Relaxed structures from a DFT study of one Ne atom in amorphous Si3N4

They can include metastable forms, forms that only their symmetry keeps from distorting, and reference structures, such as a clean host or a free molecule. Many lattices were held, and may come from another functional. Learned potentials proposed many of the starting structures, and made any amorphous part.

A cell of the film with one added Ne (64 N, 1 Ne and 48 Si atoms), relaxed in r2SCAN+rVV10:
113
Lattice="10.3632 -0.0408 -0.1365 -0.0434 10.8633 -0.0032 -0.1375 -0.0039 10.6154" pbc="T T T"
Si 5.659 2.203 0.159
N 7.394 10.558 0.189
N 10.067 4.353 0.413
N 7.259 5.484 0.385
N 4.605 6.347 0.407
N 2.221 7.397 0.361
Si 1.394 8.912 0.366
N 4.686 3.61 0.459
Si 2.926 3.823 0.482
N 1.837 2.411 0.66
N 2.557 10.163 0.778
Si 5.612 5.08 0.94
Si 9.019 7.861 0.889
N 9.122 1.817 0.968
N 10.277 9.021 1.081
Si 0.207 2.875 1.212
Si 8.747 5.059 1.278
Si 2.291 0.885 1.441
Si 3.226 6.575 1.468
N 6.317 1.785 1.797
N 2.53 5 1.783
N 7.55 8.203 1.781
Si 7.262 9.907 1.801
N 9.514 6.533 1.942
Si 7.939 2.234 2.228
N 0.962 0.485 2.423
N 3.612 1.401 2.376
N 8.098 3.934 2.381
N 5.635 10.141 2.565
N 5.555 5.209 2.701
Si 0.009 9.916 2.69
Si 5.233 0.941 2.809
N 0.622 3.133 2.936
N 3.744 7.384 2.893
N 8.653 10.25 2.868
Si 1.708 4.504 3.23
Si 6.984 4.609 3.442
Si 7.518 7.585 3.428
Si 4.704 8.88 3.36
Si -0.068 7.101 3.56
N 0.875 8.622 3.634
Si 0.793 1.604 3.702
Si 4.932 6.435 3.769
N 8.091 1.715 3.912
Si 3.42 2.164 3.936
N 5.919 7.861 3.991
N 3.05 3.857 4.149
N 0.872 5.747 4.145
N 7.628 6.001 4.077
Si 8.696 0.21 4.355
N 4.936 1.54 4.395
N 8.992 7.852 4.505
N 3.588 9.487 4.515
N -0.034 0.529 4.757
N 2.116 1.575 4.834
N 6.645 3.659 4.756
Si 2.047 8.689 4.888
Si 7.743 2.527 5.386
N 4.536 5.796 5.534
Si 3.412 4.317 5.742
Si 8.146 6.402 5.677
N 8.174 10.386 5.847
Si 1.25 0.563 5.877
Si 0.992 5.843 5.923
N 2.141 7.247 5.911
Si 5.872 4.567 6
Si 8.831 8.814 6.03
Si 5.202 1.774 6.054
N 9.683 5.73 6.246
Si 3.816 9.921 6.207
N 1.966 9.87 6.254
N 4.681 3.409 6.441
N 6.805 1.584 6.485
N 9.048 2.955 6.452
N 7.556 7.812 6.539
N 2.043 4.656 6.72
N 7.224 5.234 6.662
N 4.316 0.568 6.844
Si 3.627 7.106 6.804
N 4.662 8.502 6.804
Si 8.729 4.542 7.132
N 10.05 8.748 7.186
Si 7.591 0.295 7.322
N 0.632 0.786 7.42
Si 6.276 8.316 7.519
Si 9.855 1.978 7.714
Si 1.081 9.951 7.956
N 6.614 9.939 8.133
Si 1.979 3.706 8.295
Si 3.608 1.018 8.364
N 3.034 2.501 8.431
N 8.688 0.972 8.532
N 3.396 6.919 8.506
N 0.283 3.385 8.588
Si 10.013 7.81 8.67
N 2.679 10.446 8.665
N 8.547 4.979 8.765
N 6.164 7.049 8.76
N 0.484 6.321 8.9
Si 10.142 4.75 9.367
N 0.758 9.014 9.382
Si 7.537 6.207 9.458
Si 2.067 6.398 9.499
Si 4.708 7.312 9.634
N 2.232 4.706 9.722
Si 5.979 10.216 9.715
N 6.82 2.377 9.807
N 8.692 7.501 9.83
N 4.698 0.675 9.919
N 4.784 8.994 10.057
Si 3.511 10.14 10.1
Ne 0.332 0.553 10.16
Si 8.017 1.289 10.154

A cell of the film with one added Ne (64 N, 1 Ne and 48 Si atoms), relaxed in r2SCAN+rVV10:
113
Lattice="10.3632 -0.0408 -0.1365 -0.0434 10.8633 -0.0032 -0.1375 -0.0039 10.6154" pbc="T T T"
Si 5.671 2.214 0.142
N 7.4 10.568 0.168
N 2.227 7.442 0.321
Si 1.384 8.957 0.345
Si 2.929 3.837 0.442
N 10.067 4.369 0.374
N 7.261 5.507 0.356
N 4.607 6.365 0.373
N 4.689 3.614 0.462
N 1.821 2.414 0.59
N 2.551 10.194 0.747
N 9.138 1.821 0.94
Si 5.613 5.101 0.919
Si 9.021 7.883 0.872
N 10.277 9.038 1.076
Si 0.209 2.886 1.165
Si 8.752 5.078 1.244
Si 2.276 0.908 1.398
Si 3.223 6.602 1.429
N 2.522 5.023 1.737
N 6.329 1.792 1.776
N 7.551 8.22 1.761
Si 7.261 9.923 1.779
N 9.521 6.55 1.913
Si 7.951 2.245 2.204
N 3.605 1.423 2.336
N 8.103 3.947 2.341
N 0.961 0.506 2.396
N 5.628 10.154 2.529
N 5.562 5.231 2.676
Si 0.008 9.941 2.678
Si 5.225 0.952 2.77
N 0.631 3.152 2.889
N 3.746 7.402 2.858
N 8.649 10.271 2.851
Si 1.707 4.527 3.187
Si 4.701 8.896 3.332
Si 6.996 4.628 3.406
Si 7.517 7.605 3.406
Si -0.065 7.122 3.532
N 0.875 8.644 3.617
Si 0.797 1.628 3.67
Si 4.931 6.455 3.738
N 8.113 1.741 3.891
Si 3.425 2.188 3.896
N 7.638 6.02 4.044
N 5.918 7.879 3.965
N 3.052 3.883 4.1
N 0.878 5.768 4.113
Si 8.704 0.233 4.336
N 4.939 1.549 4.355
N 8.994 7.873 4.48
N 3.589 9.506 4.488
N -0.021 0.544 4.728
N 6.661 3.673 4.716
N 2.121 1.607 4.802
Si 2.046 8.717 4.87
Si 7.757 2.55 5.364
N 4.539 5.816 5.496
Si 8.152 6.427 5.646
Si 3.414 4.338 5.693
Si 1.263 0.591 5.848
N 8.186 10.412 5.829
Si 5.877 4.585 5.947
Si 0.999 5.866 5.89
N 2.146 7.271 5.885
Si 5.211 1.788 6.012
Si 8.841 8.838 6.007
N 9.689 5.753 6.216
N 1.972 9.9 6.232
Si 3.82 9.946 6.179
N 9.054 2.978 6.44
N 4.683 3.419 6.365
N 6.816 1.609 6.464
N 7.565 7.837 6.515
N 7.225 5.254 6.623
N 2.053 4.68 6.683
N 4.325 0.591 6.814
Si 3.634 7.136 6.774
N 4.673 8.53 6.774
Si 8.731 4.571 7.103
N 10.062 8.779 7.161
Si 7.611 0.322 7.307
N 0.651 0.831 7.393
Si 6.287 8.351 7.494
Si 9.874 2.01 7.704
Si 1.075 10.009 7.947
N 6.622 9.974 8.11
Si 3.617 1.047 8.334
Si 1.992 3.737 8.258
N 3.054 2.536 8.397
N 8.734 0.978 8.528
N 3.404 6.956 8.476
N 0.296 3.429 8.557
N 2.683 10.478 8.64
Ne 5.304 4.514 8.68
N 8.551 5.02 8.734
N 6.178 7.103 8.743
Si 10.013 7.862 8.654
N 0.492 6.37 8.879
Si 10.146 4.791 9.334
Si 7.544 6.248 9.436
N 0.711 9.108 9.381
Si 2.078 6.429 9.469
Si 4.715 7.347 9.609
N 2.252 4.737 9.683
Si 5.983 10.243 9.693
N 6.835 2.369 9.787
N 8.698 7.532 9.812
N 4.702 0.701 9.896
N 4.784 9.025 10.037
Si 8.041 1.288 10.137
Si 3.512 10.169 10.074

A cell of the film with one added Ne (64 N, 1 Ne and 48 Si atoms), relaxed in r2SCAN+rVV10:
113
Lattice="10.3632 -0.0408 -0.1365 -0.0434 10.8633 -0.0032 -0.1375 -0.0039 10.6154" pbc="T T T"
Si 5.679 2.187 0.098
N 7.406 10.628 0.19
N 4.656 3.587 0.311
N 7.296 5.469 0.353
N 2.081 7.371 0.356
Si 1.398 8.972 0.353
Si 2.89 3.784 0.463
N 10.076 4.393 0.45
N 1.792 2.39 0.628
N 4.713 6.416 0.602
Si 5.678 4.917 0.793
Si 9.108 7.904 0.829
N 2.574 10.193 0.773
N 9.13 1.847 0.983
Si 0.205 2.894 1.231
N -0.034 9.098 1.245
Si 8.754 5.073 1.319
Si 2.281 0.906 1.441
Si 2.996 6.569 1.482
N 7.66 8.27 1.634
N 6.311 1.873 1.77
N 2.515 4.954 1.808
Si 7.279 9.943 1.784
N 9.486 6.581 1.984
Si 7.941 2.277 2.244
N 0.978 0.486 2.435
N 3.598 1.492 2.36
N 8.124 3.966 2.447
Si 5.191 6.736 2.436
N 5.629 5.115 2.52
N 5.614 10.229 2.518
N 3.673 7.523 2.698
Si 0.033 9.925 2.741
Si 5.226 1.009 2.765
N 8.652 10.263 2.884
N 0.659 3.131 2.957
Si 1.744 4.488 3.313
Si 7.696 7.568 3.263
N 6.003 7.887 3.329
Si 4.672 8.943 3.287
Si 6.951 4.634 3.495
Si -0.027 7.11 3.6
Si 0.82 1.601 3.712
N 0.933 8.608 3.667
N 8.076 1.742 3.927
Si 3.445 2.207 3.971
N 7.616 6.046 4.063
N 0.884 5.746 4.177
N 3.078 3.891 4.261
Si 8.693 0.236 4.366
N 4.948 1.502 4.372
N 9.021 7.886 4.476
N 3.664 9.376 4.593
N -0.021 0.517 4.75
N 2.143 1.552 4.834
N 6.58 3.705 4.82
Si 2.079 8.613 4.966
Ne 5.615 7.087 5.291
Si 7.71 2.561 5.404
Si 8.094 6.394 5.679
N 8.191 10.381 5.848
Si 1.27 0.547 5.871
Si 3.357 4.226 5.949
Si 5.224 1.679 6.029
Si 0.963 5.801 5.974
N 2.128 7.194 6.028
Si 8.842 8.809 6.016
Si 5.757 4.532 6.187
N 9.636 5.74 6.238
N 4.358 5.586 6.304
N 1.983 9.854 6.271
Si 3.828 9.852 6.285
N 6.826 1.549 6.487
N 9.029 2.961 6.482
N 4.657 3.219 6.468
N 7.559 7.831 6.55
N 7.19 5.237 6.687
N 1.86 4.5 6.755
N 4.336 0.51 6.858
Si 3.624 6.999 6.964
N 4.622 8.468 6.965
Si 8.698 4.551 7.13
N 10.068 8.759 7.165
Si 7.623 0.277 7.33
N 0.644 0.798 7.411
Si 6.278 8.318 7.567
Si 9.849 1.971 7.734
Si 1.083 9.985 7.964
N 6.634 9.938 8.153
Si 3.611 1.027 8.345
Si 1.901 3.659 8.334
N 2.997 2.489 8.487
N 8.726 0.936 8.558
Si 10.037 7.823 8.63
N 0.238 3.33 8.688
N 3.382 6.958 8.689
N 2.691 10.454 8.676
N 8.548 4.972 8.767
N 0.473 6.313 8.84
N 6.178 7.07 8.829
Si 10.127 4.744 9.385
Si 7.575 6.22 9.448
N 0.731 9.066 9.385
Si 2.01 6.39 9.509
Si 4.73 7.365 9.714
Si 6.006 10.241 9.726
N 6.861 2.416 9.788
N 2.173 4.703 9.75
N 8.745 7.505 9.795
N 4.726 0.695 9.898
N 4.813 9.033 10.133
Si 3.535 10.177 10.103
Si 8.05 1.314 10.158

A cell of the film with one added Ne (64 N, 1 Ne and 48 Si atoms), relaxed in r2SCAN+rVV10:
113
Lattice="10.8971 -0.1097 -0.2311 -0.1104 10.5934 0.0363 -0.2316 0.0362 10.5687" pbc="T T T"
N 1.311 4.807 0.206
Si 5.34 6.647 0.226
N 8.573 1.481 0.408
Si 9.527 2.913 0.504
N 3.15 2.529 0.572
N 7.108 6.589 0.588
N 4.664 8.194 0.628
N 8.183 4.238 0.93
Si 7.912 8.22 1.146
N 0.249 8.198 1.18
Si 6.639 3.064 1.34
Si 1.569 9.359 1.393
N -0.019 2.856 1.777
N 4.707 6.095 1.781
Si 8.101 0.593 1.916
Si 0.98 4.371 1.867
Si 8.029 5.717 1.965
N 7.269 9.545 2.022
Si 3.538 2.974 2.135
N 8.917 7.17 2.11
N 1.253 0.187 2.227
N 5.222 3.558 2.251
Si 10.618 7.151 2.35
Si 4.198 7.749 2.257
N 6.904 1.742 2.352
N 2.665 8.545 2.478
N 2.482 4.24 2.719
N 0.017 5.505 2.729
Si 0.108 1.431 2.814
Si 5.495 5.104 2.933
N 9.479 0.498 3.027
N 3.779 1.493 3.004
N 7.171 5.258 3.313
Si 5.475 1.63 3.378
Si 2.38 0.582 3.51
N 5.33 8.028 3.593
Si 6.51 9.299 3.623
N 9.577 3.27 3.993
N 5.9 0.129 4.064
N 1.221 1.804 4.058
Si 10.414 4.689 4.069
N 0.291 7.953 4.057
Si 2.02 8.281 4.085
Si 2.936 5.105 4.25
N 2.987 6.843 4.397
N 4.812 5.256 4.485
Si 9.016 10.505 4.712
N 9.489 5.951 4.798
N 7.827 9.195 4.787
N 2.185 9.914 4.813
N 5.712 2.462 4.885
Si 7.784 5.53 4.988
Si 4.939 7.007 5.022
N 3.219 3.654 5.173
Si 1.746 2.877 5.282
N 0.936 4.498 5.334
Si 8.903 2.898 5.435
Si 10.455 7.284 5.351
Si 6.289 0.957 5.513
N 8.13 1.23 5.528
Si 4.846 3.733 5.555
N 6.746 6.77 5.575
N 10.421 10.204 5.782
N 7.789 4.104 5.986
Si 1.351 0.09 6.063
Si 7.647 8.084 6.181
N 1.936 1.685 6.444
N 1.024 7.098 6.503
N 9.323 7.919 6.504
N 4.319 7.584 6.556
N 5.744 0.308 6.847
Si 1.175 5.389 6.842
N 9.862 2.347 6.868
N 5.286 4.15 7.152
Si 2.681 7.223 7.192
Si 8.534 1.319 7.271
N 2.816 5.512 7.289
Si 9.895 9.341 7.276
Si 6.996 3.962 7.544
N 6.906 8.382 7.759
N 1.57 10.336 7.792
Si 5.271 7.879 7.977
N 8.712 10.384 7.962
Si 2.279 1.361 8.091
N 0.137 4.879 8.079
N 7.471 2.336 8.161
Si 4.209 5.059 8.189
Si 5.136 0.166 8.331
Si -0.21 3.188 8.363
N 7.292 5.125 8.633
N 4.502 9.206 8.714
N 3.892 1.325 8.786
N 2.385 7.805 8.79
N 1.295 2.531 8.932
Si 7.529 9.541 8.912
N -0.279 8.796 8.959
Si 1.348 9.141 8.964
N 4.89 6.475 9.055
N 3.618 4.072 9.405
N 6.52 0.1 9.469
Si 10.618 5.058 9.493
N 9.769 3.524 9.56
Si 7.106 1.652 9.694
Si 4.218 2.555 9.936
Si 3.447 8.704 9.909
Si 7.921 5.567 9.998
N 9.528 6.265 9.992
Si 2.089 3.631 10.052
Si 9.902 7.972 10.098
Ne -0.188 0.636 10.302
N 8.374 8.789 10.256
N 5.856 2.621 10.381
N 2.09 9.647 10.447

A cell of the film with one added Ne (64 N, 1 Ne and 48 Si atoms), relaxed in r2SCAN+rVV10:
113
Lattice="10.8971 -0.1097 -0.2311 -0.1104 10.5934 0.0363 -0.2316 0.0362 10.5687" pbc="T T T"
N 1.312 4.801 0.208
Si 5.335 6.621 0.227
N 8.595 1.463 0.392
Si 9.538 2.903 0.498
N 3.168 2.535 0.581
N 7.106 6.582 0.587
N 4.637 8.147 0.622
N 8.188 4.235 0.929
Ne 4.848 0.157 0.956
Si 7.906 8.216 1.144
N 0.244 8.204 1.182
Si 6.647 3.069 1.338
Si 1.565 9.364 1.387
N -0.015 2.857 1.777
N 4.713 6.071 1.788
Si 8.11 0.59 1.91
Si 0.979 4.374 1.87
Si 8.03 5.713 1.964
N 7.269 9.545 2.018
Si 3.536 2.981 2.147
N 8.914 7.169 2.108
N 1.257 0.197 2.217
N 6.921 1.748 2.346
N 5.231 3.542 2.27
Si 4.186 7.726 2.26
Si 10.615 7.155 2.35
N 2.662 8.546 2.474
N 2.48 4.247 2.724
N 0.014 5.509 2.728
Si 0.108 1.43 2.811
Si 5.502 5.095 2.946
N 9.482 0.495 3.026
N 3.773 1.521 3.041
N 7.177 5.255 3.317
Si 5.485 1.658 3.378
Si 2.38 0.592 3.512
N 5.328 8.028 3.588
Si 6.506 9.305 3.619
N 9.579 3.274 3.994
N 5.902 0.142 4.051
N 1.213 1.802 4.064
Si 10.414 4.694 4.068
N 0.289 7.958 4.057
Si 2.018 8.287 4.08
Si 2.932 5.106 4.258
N 2.99 6.848 4.391
N 4.813 5.257 4.494
Si 9.014 10.508 4.711
N 9.49 5.955 4.8
N 7.824 9.199 4.786
N 2.182 9.92 4.809
N 5.723 2.47 4.893
Si 7.787 5.533 4.99
Si 4.941 7.011 5.021
N 3.22 3.652 5.176
Si 1.744 2.879 5.284
N 0.941 4.504 5.327
Si 8.903 2.901 5.435
Si 10.455 7.289 5.351
Si 6.285 0.955 5.51
N 8.129 1.232 5.527
Si 4.845 3.734 5.561
N 6.748 6.773 5.574
N 10.42 10.209 5.782
N 7.792 4.109 5.988
Si 1.349 0.097 6.059
Si 7.647 8.089 6.18
N 1.924 1.696 6.456
N 1.022 7.098 6.501
N 9.324 7.925 6.506
N 4.32 7.59 6.555
N 5.726 0.298 6.837
Si 1.177 5.389 6.839
N 9.862 2.348 6.867
N 5.287 4.149 7.156
Si 2.681 7.226 7.184
Si 8.534 1.322 7.268
N 2.819 5.516 7.274
Si 9.893 9.35 7.276
Si 6.998 3.966 7.543
N 6.906 8.383 7.759
N 1.582 10.328 7.781
Si 5.272 7.874 7.98
N 8.709 10.389 7.962
Si 2.274 1.352 8.1
N 0.157 4.863 8.083
N 7.47 2.339 8.154
Si 4.202 5.055 8.182
Si 5.131 0.16 8.327
Si -0.211 3.175 8.372
N 7.297 5.131 8.629
N 4.505 9.198 8.726
N 3.891 1.322 8.787
N 2.372 7.8 8.782
Si 7.528 9.543 8.91
N 1.27 2.488 8.97
N -0.285 8.826 8.97
Si 1.346 9.147 8.961
N 4.887 6.463 9.052
N 3.595 4.061 9.385
N 6.522 0.106 9.456
Si 10.624 5.057 9.491
N 9.765 3.53 9.558
Si 7.112 1.655 9.686
Si 4.222 2.561 9.929
Si 3.436 8.68 9.902
Si 7.928 5.566 9.995
N 9.535 6.27 9.984
Si 2.08 3.612 10.061
Si 9.899 7.981 10.101
N 8.366 8.786 10.254
N 5.863 2.632 10.376
N 2.089 9.643 10.442

A cell of the film with one added Ne (64 N, 1 Ne and 48 Si atoms), relaxed in r2SCAN+rVV10:
113
Lattice="10.8971 -0.1097 -0.2311 -0.1104 10.5934 0.0363 -0.2316 0.0362 10.5687" pbc="T T T"
Ne 5.897 4.736 -0.098
N 1.431 4.783 0.235
Si 5.331 6.779 0.254
N 8.621 1.477 0.406
N 3.187 2.503 0.576
Si 9.55 2.918 0.577
N 4.601 8.287 0.648
N 6.98 6.8 0.745
N 8.208 4.233 0.884
Si 7.888 8.239 1.14
N 0.266 8.211 1.161
Si 6.65 3.02 1.363
Si 1.556 9.389 1.378
N 0.037 2.861 1.767
Si 7.952 5.816 1.821
N 4.614 6.134 1.767
Si 8.137 0.592 1.934
Si 1.033 4.377 1.894
N 7.29 9.585 2.031
Si 3.575 2.967 2.135
N 8.955 7.179 2.056
N 1.26 0.217 2.217
N 5.24 3.575 2.235
Si 10.629 7.158 2.329
Si 4.161 7.783 2.268
N 6.958 1.751 2.404
N 2.642 8.591 2.486
N 2.521 4.22 2.733
N 0.075 5.517 2.726
Si 0.133 1.438 2.829
Si 5.486 5.154 2.884
N 9.51 0.511 3.037
N 3.803 1.49 3.003
N 7.176 5.285 3.226
Si 5.492 1.627 3.393
Si 2.398 0.584 3.503
N 5.318 8.056 3.586
Si 6.515 9.313 3.614
N 9.598 3.268 3.966
Si 10.422 4.699 4.048
N 0.283 7.971 4.046
N 5.899 0.132 4.083
N 1.249 1.811 4.07
Si 2.006 8.297 4.083
Si 2.978 5.123 4.232
N 2.982 6.857 4.376
N 4.827 5.271 4.46
Si 9.02 10.513 4.71
N 9.491 5.955 4.774
N 7.834 9.207 4.78
N 2.183 9.932 4.816
N 5.706 2.47 4.89
Si 7.778 5.541 4.905
Si 4.95 7.03 5.006
N 3.225 3.685 5.192
Si 1.756 2.898 5.293
N 0.917 4.489 5.342
Si 10.45 7.292 5.332
Si 8.897 2.913 5.404
Si 6.296 0.971 5.517
N 8.138 1.25 5.521
Si 4.859 3.76 5.547
N 6.752 6.777 5.534
N 10.417 10.229 5.777
N 7.772 4.112 5.923
Si 1.341 0.12 6.05
Si 7.649 8.083 6.165
N 1.906 1.722 6.479
N 1.023 7.108 6.486
N 4.321 7.607 6.537
N 9.329 7.93 6.49
Si 1.206 5.405 6.801
N 5.771 0.35 6.868
N 9.835 2.403 6.886
N 5.301 4.194 7.141
Si 2.683 7.255 7.187
Si 8.521 1.336 7.269
N 2.828 5.547 7.274
Si 9.89 9.358 7.263
Si 7.006 3.999 7.498
N 6.9 8.382 7.734
N 1.555 10.329 7.768
N 8.704 10.397 7.943
Si 5.266 7.875 7.971
Si 2.235 1.34 8.116
N 0.237 4.877 8.1
N 7.481 2.362 8.186
Si 4.195 5.075 8.182
Si 5.135 0.151 8.329
Si -0.217 3.224 8.368
N 7.375 5.199 8.545
N 10.593 8.721 8.726
N 4.484 9.201 8.696
N 3.86 1.274 8.786
N 2.351 7.818 8.793
Si 7.54 9.518 8.895
N 1.198 2.461 9.024
Si 1.317 9.161 8.959
N 4.858 6.513 9.059
N 3.593 3.975 9.305
N 6.531 0.066 9.458
N 9.722 3.701 9.608
Si 7.12 1.608 9.697
Si 8.418 5.037 9.724
Si -0.027 5.284 9.736
Si 4.224 2.485 9.924
N 9.661 6.258 9.95
Si 3.415 8.744 9.901
Si 2.115 3.562 10.055
Si 9.886 7.991 10.099
N 8.377 8.805 10.249
N 5.843 2.471 10.437
N 2.058 9.698 10.424

A cell of the film with one added Ne (64 N, 1 Ne and 48 Si atoms), relaxed in r2SCAN+rVV10:
113
Lattice="10.8971 -0.1097 -0.2311 -0.1104 10.5934 0.0363 -0.2316 0.0362 10.5687" pbc="T T T"
N 1.382 4.765 0.293
Si 5.317 6.673 0.263
N 8.592 1.464 0.411
N 3.168 2.501 0.604
Si 9.526 2.89 0.612
N 4.591 8.205 0.645
N 6.969 6.719 0.76
N 8.181 4.214 0.959
N 0.233 8.189 1.179
Si 7.843 8.206 1.157
Si 6.615 3.068 1.358
Si 1.534 9.364 1.397
N 0.005 2.843 1.812
N 4.595 6.085 1.796
Si 8.089 0.584 1.931
Si 0.994 4.363 1.944
Si 7.933 5.793 1.884
N 7.244 9.568 2.03
N 8.917 7.173 2.094
N 1.237 0.195 2.242
Si 3.54 2.969 2.161
N 5.209 3.569 2.264
Si 4.147 7.751 2.267
N 6.903 1.75 2.365
Si 10.597 7.149 2.355
N 2.628 8.566 2.496
N 2.487 4.218 2.767
N 0.035 5.506 2.769
Si 0.104 1.411 2.853
Si 5.465 5.134 2.926
N 9.464 0.512 3.043
N 3.769 1.494 3.029
N 7.147 5.272 3.281
Si 5.467 1.638 3.391
Si 2.375 0.578 3.528
N 5.293 8.04 3.594
Si 6.474 9.316 3.614
N 9.533 3.28 4.007
N 5.868 0.14 4.083
N 1.21 1.788 4.107
Si 10.383 4.696 4.096
N 0.27 7.973 4.058
Si 1.994 8.293 4.096
Si 2.96 5.12 4.258
N 2.955 6.851 4.413
N 4.801 5.265 4.497
Si 9.097 -0.062 4.687
N 9.459 5.969 4.798
N 7.788 9.232 4.778
N 2.168 9.924 4.837
N 5.685 2.471 4.898
Si 7.747 5.54 4.949
Si 4.933 7.028 5.032
N 3.187 3.674 5.204
Si 1.719 2.887 5.326
Si 10.434 7.305 5.337
N 0.863 4.462 5.401
Si 6.255 0.965 5.531
N 8.101 1.253 5.55
Si 8.85 2.925 5.451
Si 4.819 3.742 5.567
N 6.735 6.793 5.565
N 10.393 10.286 5.791
N 7.73 4.125 5.996
Si 1.322 0.128 6.066
Si 7.627 8.126 6.161
N 9.317 8.03 6.434
N 1.897 1.718 6.518
N 0.985 7.081 6.517
N 4.309 7.605 6.563
Si 1.194 5.381 6.849
N 5.712 0.331 6.873
N 9.809 2.41 6.921
N 5.245 4.149 7.163
Si 2.666 7.24 7.192
Si 8.503 1.331 7.289
N 2.827 5.537 7.274
Si 9.887 9.394 7.279
Ne 9.091 5.879 7.408
Si 6.929 3.955 7.567
N 6.894 8.383 7.755
N 1.514 10.315 7.793
Si 5.259 7.862 7.998
N 8.692 10.405 7.985
Si 2.211 1.322 8.158
N 7.443 2.333 8.185
Si 10.666 3.084 8.185
N 0.303 4.824 8.191
Si 4.179 5.057 8.212
Si 5.103 0.149 8.351
N 10.562 8.69 8.741
N 4.475 9.187 8.726
N 3.841 1.284 8.824
N 7.149 5.039 8.772
N 2.338 7.799 8.798
Si 7.513 9.53 8.925
Si 1.293 9.13 8.977
N 1.169 2.416 9.083
N 4.849 6.47 9.082
N 3.55 4.007 9.36
N 6.496 0.086 9.485
N 9.676 3.683 9.648
Si 7.086 1.633 9.711
Si 8.313 5.012 9.84
Si -0.084 5.246 9.798
Si 4.205 2.526 9.945
Si 3.401 8.704 9.916
N 9.593 6.227 9.987
Si 2.074 3.557 10.095
Si 9.847 7.967 10.118
N 8.334 8.781 10.27
N 5.836 2.598 10.405
N 2.042 9.659 10.444

A cell of the film (64 N and 48 Si atoms), relaxed in r2SCAN+rVV10:
112
Lattice="10.8971 -0.1097 -0.2311 -0.1104 10.5934 0.0363 -0.2316 0.0362 10.5687" pbc="T T T"
N 1.4 4.78 0.248
Si 5.33 6.675 0.255
N 8.613 1.468 0.39
N 3.182 2.498 0.582
Si 9.541 2.902 0.578
N 4.607 8.206 0.64
N 6.984 6.725 0.737
N 8.192 4.226 0.901
Si 7.861 8.206 1.14
N 0.248 8.201 1.173
Si 6.634 3.073 1.333
Si 1.553 9.367 1.389
N 0.023 2.848 1.776
Si 7.95 5.79 1.849
N 4.614 6.085 1.786
Si 8.111 0.582 1.915
Si 1.012 4.369 1.906
N 7.27 9.563 2.025
Si 3.558 2.962 2.142
N 8.934 7.168 2.072
N 1.253 0.198 2.227
N 5.226 3.567 2.239
N 6.921 1.751 2.337
Si 10.611 7.151 2.342
Si 4.162 7.748 2.263
N 2.641 8.563 2.49
N 2.502 4.213 2.743
N 0.054 5.507 2.739
Si 0.119 1.42 2.833
Si 5.487 5.129 2.909
N 9.485 0.504 3.032
N 3.792 1.486 3.012
N 7.173 5.266 3.253
Si 5.492 1.628 3.374
Si 2.39 0.577 3.514
N 5.313 8.036 3.59
Si 6.507 9.3 3.613
N 9.579 3.264 3.977
N 5.91 0.134 4.067
N 1.231 1.796 4.079
Si 10.41 4.691 4.065
N 0.278 7.961 4.057
Si 2.004 8.284 4.09
Si 2.971 5.11 4.242
N 2.978 6.843 4.395
N 4.82 5.256 4.479
Si 9.009 10.505 4.712
N 9.484 5.95 4.792
N 7.824 9.197 4.786
N 2.178 9.92 4.824
N 5.709 2.466 4.879
Si 7.774 5.533 4.93
Si 4.946 7.015 5.021
N 3.213 3.667 5.194
Si 1.741 2.885 5.301
Si 10.446 7.284 5.346
Si 8.886 2.907 5.416
N 0.902 4.475 5.359
Si 6.283 0.962 5.515
N 8.13 1.24 5.529
Si 4.847 3.738 5.552
N 6.746 6.77 5.552
N 10.408 10.222 5.788
N 7.767 4.109 5.947
Si 1.337 0.108 6.064
Si 7.643 8.081 6.176
N 1.9 1.71 6.488
N 1.019 7.095 6.498
N 9.322 7.925 6.503
N 4.322 7.585 6.559
Si 1.199 5.391 6.818
N 5.732 0.338 6.858
N 9.837 2.393 6.889
N 5.282 4.157 7.149
Si 2.68 7.234 7.194
Si 8.526 1.327 7.27
N 2.825 5.525 7.283
Si 9.883 9.352 7.278
Si 6.987 3.982 7.514
N 6.896 8.386 7.747
N 1.555 10.324 7.786
Si 5.272 7.855 7.992
N 8.696 10.393 7.959
Si 2.231 1.34 8.128
Si 10.668 3.113 8.146
N 0.216 4.877 8.113
N 7.479 2.353 8.168
Si 4.201 5.055 8.195
Si 5.118 0.15 8.334
N 7.312 5.17 8.588
N 10.59 8.717 8.743
N 4.492 9.187 8.717
N 3.86 1.294 8.799
N 2.354 7.802 8.797
Si 7.52 9.531 8.912
N 1.196 2.47 9.028
Si 1.321 9.146 8.971
N 4.878 6.457 9.074
N 3.584 4.013 9.354
N 6.51 0.097 9.467
N 9.697 3.697 9.617
Si 7.11 1.642 9.687
Si -0.066 5.274 9.749
Si 8.362 5.045 9.762
Si 4.227 2.529 9.926
Si 3.421 8.71 9.913
N 9.626 6.253 9.962
Si 2.101 3.567 10.074
Si 9.868 7.985 10.109
N 8.35 8.791 10.257
N 5.863 2.619 10.371
N 2.067 9.669 10.44
